Relaxed surfaces of Sc4Co2Cd2In3 (P2/m)

Miller indices refer to the conventional cell with roughly a = 7.5 Å, b = 3.3 Å, c = 9.3 Å, beta = 94.5°. A slab's termination, or an adsorbate's site, needn't be the most stable one. Unless it was free, the lattice is the bulk crystal's, which may come from another functional.

A (001) slab (4 Cd, 4 Co, 6 In and 8 Sc atoms, net moment 2.1 μB), relaxed in r2SCAN with the first 10 atoms held:
22
Lattice="3.3091 0 0 0 7.3831 0 0 0 31.9377" pbc="T T F"
Sc 0 1.692 12.611
Co 1.655 3.71 13.165
In 1.655 6.533 13.548
Sc 0 4.391 15.047
Cd 1.655 1.861 15.339
In 1.655 6.591 16.598
Cd 1.655 3.939 17.858
Sc 0 1.408 18.15
In 1.655 6.65 19.648
Co 1.655 2.089 20.032
In 1.655 7.191 7.491
Cd 1.655 4.677 8.764
Sc 0 2.069 9.029
In 1.655 0.013 10.57
Co 1.655 2.842 10.832
Sc 0 4.882 11.475
Sc 0 4.142 20.553
Sc 0 0.874 21.707
Co 1.655 2.972 22.279
In 1.655 5.766 22.754
Sc 0 3.496 24.024
Cd 1.655 0.934 24.348

A (001) slab (8 Cd, 8 Co, 12 In and 16 Sc atoms, net moment 4.2 μB), relaxed in r2SCAN:
44
Lattice="3.3091 0 0 0 14.7661 0 0 0 33.1969" pbc="T T F"
In 1.655 14.665 7.483
Cd 1.655 12.134 8.773
Cd 1.655 4.814 8.875
Sc 0 2.186 9.044
Sc 0 9.549 9.137
In 1.655 7.378 10.45
In 1.655 0.041 10.555
Co 1.655 10.229 10.838
Co 1.655 2.838 10.888
Sc 0 4.912 11.51
Sc 0 12.291 11.486
Sc 0 1.69 12.639
Sc 0 9.043 12.612
Co 1.655 11.072 13.138
Co 1.655 3.713 13.171
In 1.655 6.55 13.549
In 1.655 13.922 13.558
Sc 0 4.398 15.061
Sc 0 11.775 15.051
Cd 1.655 1.865 15.345
Cd 1.655 9.252 15.328
In 1.655 6.602 16.591
In 1.655 13.964 16.606
Cd 1.655 3.934 17.852
Cd 1.655 11.314 17.869
Sc 0 1.402 18.136
Sc 0 8.791 18.146
In 1.655 6.644 19.639
In 1.655 14.016 19.648
Co 1.655 2.087 20.025
Co 1.655 9.494 20.059
Sc 0 4.11 20.558
Sc 0 11.523 20.585
Sc 0 0.887 21.687
Sc 0 8.274 21.71
Co 1.655 2.962 22.309
Co 1.655 10.337 22.359
In 1.655 5.759 22.642
In 1.655 13.188 22.746
Sc 0 11.017 24.06
Sc 0 3.614 24.153
Cd 1.655 0.986 24.322
Cd 1.655 8.432 24.424
In 1.655 5.901 25.714

A (10-1) slab (4 Cd, 4 Co, 6 In and 8 Sc atoms, net moment 1.6 μB), relaxed in r2SCAN:
22
Lattice="3.3091 0 0 0 11.2757 0 0 0 27.0946" pbc="T T F"
Cd 1.655 4.002 7.449
In 1.655 8.592 8.87
Sc 0 6.044 9.028
Sc 0 2.59 9.701
Co 1.655 4.436 10.281
In 1.655 11.262 10.319
Co 1.655 6.801 10.997
Sc 0 8.745 11.52
Sc 0 5.158 12.242
In 1.655 2.505 12.297
Cd 1.655 10.824 13.317
Cd 1.655 7.412 13.778
In 1.655 4.454 14.798
Sc 0 1.802 14.853
Sc 0 9.49 15.574
Co 1.655 0.159 16.097
Co 1.655 2.524 16.814
In 1.655 6.973 16.775
Sc 0 4.37 17.394
Sc 0 0.915 18.066
In 1.655 9.643 18.225
Cd 1.655 2.958 19.646

A (100) slab (8 Cd, 8 Co, 12 In and 16 Sc atoms, net moment 5 μB), relaxed in r2SCAN:
44
Lattice="3.3091 0 0 0 18.3653 0 0 0 29.6111" pbc="T T F"
In 1.655 0.105 7.396
In 1.655 6.091 7.888
In 1.655 15.303 7.899
Sc 0 4.127 9.652
Sc 0 13.314 9.654
Sc 0 7.888 9.76
Sc 0 17.083 9.805
Cd 1.655 10.583 9.938
Cd 1.655 1.42 10.067
Co 1.655 6.047 10.622
Co 1.655 15.233 10.668
Co 1.655 3.781 11.627
Co 1.655 12.983 11.612
Cd 1.655 8.331 12.268
Cd 1.655 17.535 12.319
Sc 0 11.166 12.407
Sc 0 2.002 12.521
Sc 0 5.624 12.668
Sc 0 14.829 12.688
In 1.655 3.683 14.491
In 1.655 12.844 14.453
In 1.655 0.635 14.843
In 1.655 9.82 14.768
In 1.655 6.773 15.12
In 1.655 15.977 15.158
Sc 0 4.832 16.943
Sc 0 13.992 16.923
Sc 0 8.454 17.09
Sc 0 17.655 17.204
Cd 1.655 2.125 17.343
Cd 1.655 11.286 17.293
Co 1.655 6.675 17.984
Co 1.655 15.838 17.999
Co 1.655 13.588 18.943
Co 1.655 4.408 18.989
Cd 1.655 9.035 19.544
Cd 1.655 18.238 19.673
Sc 0 11.738 19.806
Sc 0 2.567 19.852
Sc 0 6.329 19.959
Sc 0 15.507 19.957
In 1.655 4.365 21.723
In 1.655 13.518 21.712
In 1.655 10.35 22.215

A (10-2) slab (12 Cd, 12 Co, 18 In and 24 Sc atoms, net moment 5.6 μB), relaxed in r2SCAN:
66
Lattice="3.3091 0 0 0 33.4054 0 0 0 27.0316" pbc="T T F"
Sc 0 2.724 7.579
In 1.655 33.332 7.582
Sc 0 19.735 7.798
Sc 0 6.131 8.04
Sc 0 22.991 8.376
In 1.655 8.684 8.641
Co 1.655 4.232 8.707
Cd 1.655 12.789 8.907
Co 1.655 21.017 8.935
In 1.655 25.523 9.067
Cd 1.655 28.659 9.181
Cd 1.655 31.705 9.927
In 1.655 1.751 9.992
Cd 1.655 15.516 10.007
In 1.655 18.465 10.04
Co 1.655 6.24 10.093
Co 1.655 22.905 10.398
Sc 0 4.291 10.819
In 1.655 10.63 11.039
Sc 0 20.927 11.071
Sc 0 7.953 11.174
Sc 0 13.323 11.469
Sc 0 24.463 11.627
In 1.655 27.111 11.707
Sc 0 29.829 11.724
Sc 0 0.055 12.093
Sc 0 16.925 12.232
Co 1.655 14.841 12.757
Co 1.655 31.492 12.821
In 1.655 2.605 12.888
Cd 1.655 6.038 12.872
In 1.655 19.376 13.2
Cd 1.655 22.483 13.299
Cd 1.655 9.094 13.733
In 1.655 12.201 13.832
In 1.655 28.971 14.144
Co 1.655 0.084 14.211
Cd 1.655 25.539 14.16
Co 1.655 16.736 14.275
Sc 0 14.652 14.8
Sc 0 31.521 14.939
Sc 0 1.748 15.307
In 1.655 4.466 15.325
Sc 0 7.114 15.405
Sc 0 18.254 15.562
Sc 0 23.624 15.858
Sc 0 10.65 15.961
In 1.655 20.947 15.993
Sc 0 27.286 16.212
Co 1.655 8.672 16.634
Co 1.655 25.337 16.938
In 1.655 13.111 16.991
Cd 1.655 16.06 17.025
In 1.655 29.825 17.04
Cd 1.655 33.277 17.105
Cd 1.655 2.917 17.851
In 1.655 6.054 17.964
Co 1.655 10.56 18.097
Cd 1.655 18.787 18.125
Co 1.655 27.344 18.325
In 1.655 22.892 18.391
Sc 0 8.586 18.655
Sc 0 25.445 18.992
Sc 0 11.842 19.233
In 1.655 31.65 19.45
Sc 0 28.852 19.453
